Relaxed crystal structures

CuZnMo2O8 (P1), relaxed in r2SCAN+U:
{"group": "P1", "cell": {"a": 6.9, "b": 8.353, "c": 9.784, "alpha": 99.27, "beta": 106.43, "gamma": 101.37}, "sites": [["Cu", "1a", 0, 0, 0], ["Cu", "1a", 0.2198, 0.6161, 0.5948], ["Cu", "1a", 0.7128, 1.0039, 0.4168], ["Zn", "1a", 0.4318, 0.2014, 0.2196], ["Zn", "1a", 0.4988, 0.4172, 0.7912], ["Zn", "1a", 0.9325, 0.6164, 0.0166], ["Mo", "1a", 0.1663, 0.9208, 0.349], ["Mo", "1a", 0.4424, 0.0069, 0.8804], ["Mo", "1a", 0.4901, 0.6115, 0.1336], ["Mo", "1a", 0.7699, 0.702, 0.6702], ["Mo", "1a", 0.9556, 0.3099, 0.7441], ["Mo", "1a", 0.9752, 0.313, 0.2617], ["O", "1a", 0.021, 0.0329, 0.4302], ["O", "1a", 0.0022, 0.1662, 0.8492], ["O", "1a", 0.0157, 0.8308, 0.1617], ["O", "1a", 0.1094, 0.1759, 0.1798], ["O", "1a", 0.1357, 0.4189, 0.4388], ["O", "1a", 0.2024, 0.4241, 0.7451], ["O", "1a", 0.2165, 0.7622, 0.4358], ["O", "1a", 0.2354, 0.6171, 0.045], ["O", "1a", 0.3197, 0.0382, 0.02], ["O", "1a", 0.3087, 0.8177, 0.7493], ["O", "1a", 0.418, 0.0506, 0.3591], ["O", "1a", 0.4537, 0.1788, 0.7963], ["O", "1a", 0.4785, 0.4401, 0.2184], ["O", "1a", 0.516, 0.5726, 0.6532], ["O", "1a", 0.6233, 0.8011, 0.2647], ["O", "1a", 0.6092, 0.5787, 0.9926], ["O", "1a", 0.6976, 0.0011, 0.9685], ["O", "1a", 0.7228, 0.8616, 0.5848], ["O", "1a", 0.7305, 0.199, 0.2611], ["O", "1a", 0.7954, 0.2032, 0.5668], ["O", "1a", 0.8176, 0.4463, 0.8226], ["O", "1a", 0.9187, 0.7908, 0.8616], ["O", "1a", 0.9279, 0.4585, 0.1569], ["O", "1a", 0.9116, 0.5906, 0.5853]]}

K2Cu(CO3)2 (Fdd2), relaxed in r2SCAN+U:
{"group": "Fdd2", "cell": {"a": 11.38, "b": 17.725, "c": 6.112}, "sites": [["K", "16b", 0.0794, 0.2002, 0], ["Cu", "8a", 0, 0, 0.3085], ["C", "16b", 0.0813, 0.1268, 0.5099], ["O", "16b", 0.0607, 0.0888, 0.6793], ["O", "16b", 0.0818, 0.0958, 0.3166], ["O", "16b", 0.0997, 0.1996, 0.5169]]}

Li5Cu2Fe5O12 (C2), relaxed in r2SCAN+U:
{"group": "C2", "cell": {"a": 5.334, "b": 8.663, "c": 9.659, "beta": 96.11}, "sites": [["Li", "2a", 0, 0, 0], ["Li", "4c", 0.2211, 0.8288, 0.2344], ["Li", "4c", 0.2346, 0.5104, 0.2326], ["Cu", "2a", 0, 0.6699, 0], ["Cu", "2b", 0, 0.166, 0.5], ["Fe", "2a", 0, 0.335, 0], ["Fe", "2b", 0, 0.4985, 0.5], ["Fe", "2b", 0, 0.8321, 0.5], ["Fe", "4c", 0.2398, 0.1637, 0.2399], ["O", "4c", 0.0834, 0.6659, 0.3686], ["O", "4c", 0.0907, 0.1747, 0.8634], ["O", "4c", 0.1208, 0.5047, 0.8788], ["O", "4c", 0.1443, 0.8278, 0.8821], ["O", "4c", 0.1436, 0.0018, 0.3867], ["O", "4c", 0.1476, 0.3303, 0.3903]]}

CuZnP2O7 (C2), relaxed in r2SCAN+U:
{"group": "C2", "cell": {"a": 6.701, "b": 8.202, "c": 4.538, "beta": 107.28}, "sites": [["Cu", "2a", 0, 0, 0], ["Zn", "2a", 0, 0.6212, 0], ["P", "4c", 0.2084, 0.3081, 0.4073], ["O", "2b", 0, 0.2958, 0.5], ["O", "4c", 0.1181, 0.8124, 0.2829], ["O", "4c", 0.2177, 0.1546, 0.2219], ["O", "4c", 0.2085, 0.4621, 0.2262]]}

Cu2Mg(PO4)2 (P1), relaxed in r2SCAN+U:
{"group": "P1", "cell": {"a": 4.847, "b": 5.269, "c": 6.296, "alpha": 71.87, "beta": 87.07, "gamma": 68.68}, "sites": [["Cu", "1a", 0, 0, 0], ["Cu", "1a", 0.2823, 0.2273, 0.3097], ["Mg", "1a", 0.5661, 0.4753, 0.622], ["P", "1a", 0.6423, 0.5784, 0.0908], ["P", "1a", 0.9233, 0.8716, 0.5384], ["O", "1a", 0.0469, 0.0015, 0.3123], ["O", "1a", 0.132, 0.5687, 0.6522], ["O", "1a", 0.4336, 0.8825, 0.9731], ["O", "1a", 0.5182, 0.449, 0.3139], ["O", "1a", 0.6139, 0.87, 0.4871], ["O", "1a", 0.67, 0.382, 0.9461], ["O", "1a", 0.8935, 0.0722, 0.6808], ["O", "1a", 0.9507, 0.579, 0.1435]]}
